Relaxed surfaces of CaNi2O5 (Pmmn)

Miller indices refer to the conventional cell with roughly a = 3.7 Å, b = 10.7 Å, c = 5.5 Å. A slab's termination, or an adsorbate's site, needn't be the most stable one. Unless it was free, the lattice is the bulk crystal's, which may come from another functional.

A (001) slab (8 Ca, 16 Ni and 40 O atoms), relaxed in r2SCAN:
64
Lattice="7.2345 0 0 -3.6193 10.3953 0 0 0 27.9466" pbc="T T F"
O -0.903 7.13 7.423
O 2.714 7.13 7.423
O -0.909 8.463 7.423
O 2.709 8.463 7.423
Ca -2.714 7.796 8.858
Ca 0.903 7.796 8.858
O -0.906 7.796 10.205
O 2.711 7.796 10.205
O 0.903 5.883 10.684
O 4.52 5.883 10.684
O -2.714 9.71 10.684
O 0.903 9.71 10.684
Ni -0.906 6.219 11.092
Ni 2.711 6.219 11.092
Ni -0.906 9.374 11.092
Ni 2.712 9.374 11.092
Ni 0.904 1.01 11.491
Ni 4.521 1.01 11.491
Ni 0.903 4.187 11.491
Ni 4.521 4.187 11.491
O 2.713 0.768 11.61
O 6.33 0.768 11.61
O -0.905 4.429 11.61
O 2.712 4.429 11.61
O 0.904 2.599 12.334
O 4.521 2.599 12.334
O -0.906 7.059 12.861
O 2.711 7.059 12.861
O -0.906 8.534 12.861
O 2.711 8.534 12.861
Ca -0.905 2.599 13.741
Ca 2.712 2.599 13.741
Ca -2.714 7.796 14.206
Ca 0.903 7.796 14.206
O 0.904 1.862 15.086
O 4.521 1.862 15.086
O 0.904 3.336 15.086
O 4.521 3.336 15.086
O -0.906 7.796 15.613
O 2.711 7.796 15.613
O 0.903 5.966 16.336
O 4.52 5.966 16.336
O -2.715 9.627 16.336
O 0.902 9.627 16.336
Ni -0.906 6.208 16.456
Ni 2.712 6.208 16.456
Ni -0.906 9.385 16.456
Ni 2.711 9.385 16.456
Ni 0.904 1.021 16.855
Ni 4.521 1.021 16.855
Ni 0.904 4.176 16.855
Ni 4.521 4.176 16.855
O 2.712 0.686 17.262
O 6.33 0.686 17.262
O -0.905 4.512 17.262
O 2.712 4.512 17.262
O 0.904 2.599 17.741
O 4.521 2.599 17.741
Ca -0.905 2.599 19.088
Ca 2.712 2.599 19.088
O 0.907 1.933 20.524
O 4.524 1.933 20.524
O 0.901 3.265 20.524
O 4.518 3.265 20.524

A (012) slab (16 Ca, 32 Ni and 80 O atoms), relaxed in r2SCAN with the first 64 atoms held:
128
Lattice="7.2345 0 0 -0.004 21.487 0 0 0 29.2115" pbc="T T F"
Ca 2.712 1.225 12.327
Ca 6.33 1.225 12.327
Ni 0.902 10.358 12.325
Ni 4.52 10.358 12.325
O 2.71 9.924 12.695
O 6.327 9.924 12.695
O 2.712 5.724 12.76
O 6.329 5.724 12.76
O 0.9 15.232 12.939
O 4.517 15.232 12.939
O 2.709 17.166 12.995
O 6.327 17.166 12.995
O 2.711 7.147 13.132
O 6.328 7.147 13.132
Ni 0.901 13.374 13.112
Ni 4.518 13.374 13.112
O 0.905 0.171 13.455
O 4.522 0.171 13.455
Ni 2.71 15.43 13.474
Ni 6.327 15.43 13.474
O 0.902 11.639 13.591
O 4.519 11.639 13.591
O 2.711 13.572 13.647
O 6.328 13.572 13.647
O 0.903 1.594 13.826
O 4.52 1.594 13.826
O 0.901 18.88 13.891
O 4.519 18.88 13.891
Ca 0.903 6.093 14.259
Ca 4.52 6.093 14.259
Ni 2.709 18.446 14.261
Ni 6.326 18.446 14.261
Ca 2.71 11.283 14.953
Ca 6.328 11.283 14.953
Ni 0.9 20.417 14.95
Ni 4.518 20.417 14.95
O 2.708 19.983 15.32
O 6.325 19.983 15.32
O 2.71 15.782 15.386
O 6.327 15.782 15.386
O 0.902 3.804 15.564
O 4.519 3.804 15.564
O 2.711 5.737 15.62
O 6.329 5.737 15.62
Ni 0.903 1.946 15.738
Ni 4.52 1.946 15.738
O 2.709 17.205 15.757
O 6.326 17.205 15.757
Ni 2.712 4.002 16.099
Ni 6.329 4.002 16.099
O 0.903 10.229 16.08
O 4.52 10.229 16.08
O 0.904 0.21 16.217
O 4.521 0.21 16.217
O 2.713 2.144 16.272
O 6.33 2.144 16.272
O 0.903 7.452 16.516
O 4.521 7.452 16.516
O 0.901 11.652 16.451
O 4.518 11.652 16.451
Ni 2.711 7.018 16.886
Ni 6.328 7.018 16.886
Ca 0.901 16.151 16.884
Ca 4.518 16.151 16.884
O 2.709 7.608 7.559
O 6.327 7.605 7.559
O 2.708 8.84 8.086
O 6.329 8.838 8.083
O 0.896 20.121 8.866
O 4.513 20.121 8.866
Ca 0.901 7.695 9.061
Ca 4.518 7.699 9.06
Ni 2.704 19.708 9.21
Ni 6.321 19.708 9.21
Ni 0.898 0.126 9.945
Ni 4.516 0.126 9.945
O 2.709 17.114 10.085
O 6.326 17.114 10.085
O 2.71 7.113 10.343
O 6.326 7.113 10.343
O 2.705 21.328 10.258
O 6.323 21.327 10.258
O 0.903 5.155 10.376
O 4.52 5.155 10.376
O 2.709 18.456 10.52
O 6.326 18.456 10.52
Ni 0.899 3.364 10.707
Ni 4.517 3.363 10.707
O 0.904 1.616 10.897
O 4.521 1.615 10.898
Ni 2.708 5.388 10.859
Ni 6.325 5.388 10.859
O 2.709 3.54 11.091
O 6.326 3.54 11.091
O 0.9 8.861 11.224
O 4.518 8.862 11.223
Ni 2.71 8.395 11.628
Ni 6.327 8.395 11.628
Ca 0.901 17.323 11.62
Ca 4.518 17.323 11.62
Ca 2.708 21.093 17.481
Ca 6.325 21.092 17.481
Ni 0.902 8.992 17.584
Ni 4.519 8.992 17.584
O 2.712 8.52 17.988
O 6.329 8.523 17.987
O 0.9 13.883 18.095
O 4.517 13.883 18.095
O 2.708 15.794 18.245
O 6.326 15.792 18.246
Ni 0.899 12.033 18.342
Ni 4.515 12.033 18.342
O 0.9 19.788 18.274
O 4.516 19.788 18.275
Ni 2.708 14.105 18.475
Ni 6.325 14.103 18.476
O 2.713 12.292 18.81
O 6.331 12.289 18.81
O 0.903 10.299 18.855
O 4.516 10.299 18.855
O 0.899 20.931 18.971
O 4.517 20.932 18.971
Ca 2.71 9.704 20.139
Ca 6.327 9.715 20.136
O 4.523 8.549 21.094
O 0.897 8.55 21.095
O 0.9 9.775 21.638
O 4.519 9.773 21.637

A (011) slab (12 Ca, 24 Ni and 60 O atoms), relaxed in r2SCAN with the first 44 atoms held:
96
Lattice="7.2345 0 0 -3.6193 11.7263 0 0 0 30.3277" pbc="T T F"
O 0.903 7.583 12.32
O 4.521 7.583 12.32
O -2.715 10.388 12.517
O 0.903 10.388 12.517
Ni -0.906 7.077 12.584
Ni 2.711 7.077 12.584
O -0.905 4.229 13.083
O 2.712 4.229 13.083
O -2.716 11.691 13.197
O 0.901 11.691 13.197
Ni -2.715 8.843 13.697
Ni 0.902 8.843 13.697
O -0.907 5.532 13.764
O 2.711 5.532 13.764
O -0.907 8.337 13.96
O 2.71 8.337 13.96
Ca 0.903 4.252 14.626
Ca 4.52 4.252 14.626
Ni -2.716 11.606 15.139
Ni 0.901 11.606 15.139
O -2.715 9.807 15.217
O 0.902 9.807 15.217
O 0.902 1.729 15.386
O 4.519 1.729 15.386
O -0.906 11.679 15.704
O 2.711 11.679 15.704
O -0.906 3.602 15.873
O 2.711 3.602 15.873
Ni 2.712 1.803 15.952
Ni 6.329 1.803 15.952
Ca -0.907 9.156 16.464
Ca 2.71 9.156 16.464
O 0.903 5.072 17.131
O 4.521 5.072 17.131
O 0.903 7.877 17.327
O 4.52 7.877 17.327
Ni -0.906 4.566 17.394
Ni 2.711 4.566 17.394
O 2.712 1.718 17.894
O 6.329 1.718 17.894
O -2.716 9.18 18.007
O 0.901 9.18 18.007
Ni 0.902 6.332 18.507
Ni 4.52 6.332 18.507
O -2.721 9.893 7.691
O 0.897 9.893 7.691
Ni -0.913 9.416 7.94
Ni 2.704 9.416 7.94
O -0.908 6.697 8.224
O 2.709 6.697 8.224
O -0.908 7.908 8.945
O 2.71 7.908 8.945
Ni -2.723 11.112 9.071
Ni 0.894 11.112 9.071
O -0.912 10.774 9.307
O 2.705 10.774 9.307
Ca 0.902 6.563 9.773
Ca 4.519 6.563 9.773
O 0.906 0.621 10.335
O 4.523 0.621 10.335
Ni 0.897 2.369 10.531
Ni 4.514 2.369 10.531
O 0.903 4.2 10.603
O 4.52 4.2 10.603
O 2.707 2.448 10.945
O 6.324 2.448 10.945
O -0.907 6.094 11.068
O 2.71 6.094 11.068
Ni -0.91 4.295 11.165
Ni 2.707 4.295 11.165
Ca -0.907 11.669 11.64
Ca 2.71 11.669 11.64
O -0.91 3.016 18.574
O 2.708 3.016 18.574
O -0.907 5.841 18.746
O 2.71 5.841 18.746
Ca 0.9 1.713 19.495
Ca 4.517 1.713 19.495
Ni -2.72 9.104 19.95
Ni 0.897 9.104 19.95
O 0.9 7.295 20.073
O 4.518 7.295 20.073
O -2.719 10.964 20.127
O 0.898 10.964 20.127
O -0.905 9.257 20.443
O 2.712 9.257 20.443
Ni -0.911 11.092 20.542
Ni 2.706 11.092 20.542
O 2.708 1.065 20.718
O 6.326 1.065 20.718
Ca -0.908 6.264 21.056
Ca 2.709 6.264 21.056
O 0.9 4.75 21.313
O 4.518 4.751 21.312
O 0.9 5.563 22.378
O 4.517 5.564 22.378

A (101) slab (16 Ca, 32 Ni and 80 O atoms), relaxed in r2SCAN:
128
Lattice="12.2721 0 0 -5.3399 11.0481 0 0 0 26.6487" pbc="T T F"
O 3.335 0.488 7.756
O 6.801 6.012 7.756
Ca 4.498 2.274 8.326
Ca 7.964 7.798 8.326
Ni 7.741 4.675 8.524
Ni -1.065 10.199 8.524
Ni 1.874 0.74 8.743
O 5.013 4.468 8.738
Ni 5.34 6.264 8.742
O -3.793 9.992 8.738
O 6.275 3.704 8.792
O 0.598 4.588 8.841
O -2.531 9.228 8.792
O 4.064 10.112 8.841
O 8.865 3.336 9.04
O -0.58 5.395 9.01
O 0.059 8.86 9.04
O 2.886 10.919 9.01
O 5.518 0.296 9.18
O 2.323 2.485 9.157
O 8.984 5.821 9.18
O 5.79 8.009 9.156
O 0.32 1.099 9.479
Ni 0.543 2.914 9.547
O 3.786 6.623 9.479
Ni 4.009 8.438 9.547
Ca 9.969 1.223 9.558
Ni -2.077 4.451 9.56
Ca 1.163 6.747 9.558
Ni 1.389 9.975 9.56
O -1.145 3.046 10.086
O 2.321 8.571 10.086
O 4.582 2.4 10.541
O 8.048 7.924 10.54
Ni 2.87 2.659 11.043
Ni 6.336 8.183 11.043
Ni 5.529 0.966 11.086
Ni 8.995 6.49 11.086
Ca 5.65 4.256 11.226
Ca -3.156 9.78 11.226
O 1.142 3.133 11.47
O -2.067 5.156 11.471
O 4.608 8.657 11.47
O 1.399 10.68 11.471
O 10.52 0.721 11.761
O 9.286 1.511 11.775
O 1.714 6.245 11.761
O 0.48 7.035 11.775
O 3.998 0.115 11.873
O 2.773 0.93 11.915
O 7.464 5.639 11.873
O 6.24 6.454 11.915
O 6.554 2.015 12.248
O -2.252 7.539 12.248
O 3.376 4.022 12.261
O 6.842 9.546 12.261
Ca -1.217 2.928 12.427
Ca 2.249 8.452 12.427
Ni 7.773 0.658 12.629
Ni 1.616 4.517 12.632
Ni -1.033 6.182 12.629
Ni 5.082 10.041 12.632
O -0.089 4.742 13.158
O 3.377 10.266 13.158
O 5.689 4.181 13.49
O -3.117 9.705 13.49
Ni 6.633 2.741 14.02
Ni 3.984 4.405 14.017
Ni -2.173 8.265 14.02
Ni 7.45 9.929 14.017
Ca 3.351 0.471 14.222
Ca 6.817 5.995 14.222
O 7.852 1.383 14.401
O 2.224 4.901 14.388
O -0.954 6.907 14.401
O 5.69 10.425 14.387
O -0.64 2.469 14.733
O 2.826 7.993 14.733
O 10.407 3.284 14.776
O 1.601 8.808 14.776
O 5.12 1.888 14.874
O 3.885 2.678 14.888
O 8.586 7.412 14.874
O 7.352 8.202 14.888
O 0.992 0.266 15.179
O 7.666 3.766 15.177
O 4.458 5.79 15.179
O -1.14 9.29 15.177
Ca -0.05 4.666 15.423
Ca 3.416 10.19 15.423
Ni 11.536 0.74 15.605
Ni 8.877 2.432 15.563
Ni 2.73 6.264 15.605
Ni 0.071 7.957 15.563
O 9.823 0.999 16.108
O 1.017 6.523 16.108
O 3.279 0.352 16.563
O 6.745 5.876 16.563
Ni 1.591 0.485 17.102
Ca 4.436 2.175 17.091
Ni 7.677 4.471 17.089
Ni 5.057 6.009 17.102
Ca 7.902 7.7 17.091
Ni -1.129 9.995 17.089
O 1.813 2.299 17.17
O 5.28 7.823 17.17
O -0.19 0.913 17.492
O 8.888 3.102 17.469
O 3.276 6.437 17.492
O 0.082 8.626 17.469
O 5.541 0.063 17.609
O 6.179 3.527 17.639
O 9.007 5.587 17.609
O -2.627 9.051 17.639
O 5.002 4.335 17.808
O -3.804 9.859 17.808
Ni 0.26 2.659 17.906
O 0.587 4.454 17.911
O -0.676 5.219 17.857
Ni 3.726 8.183 17.906
O 4.053 9.978 17.911
O 2.79 10.743 17.857
Ni 10.131 4.248 18.125
Ni 1.325 9.772 18.125
Ca 9.908 1.124 18.323
Ca 1.102 6.648 18.323
O -1.202 2.911 18.892
O 2.265 8.435 18.892
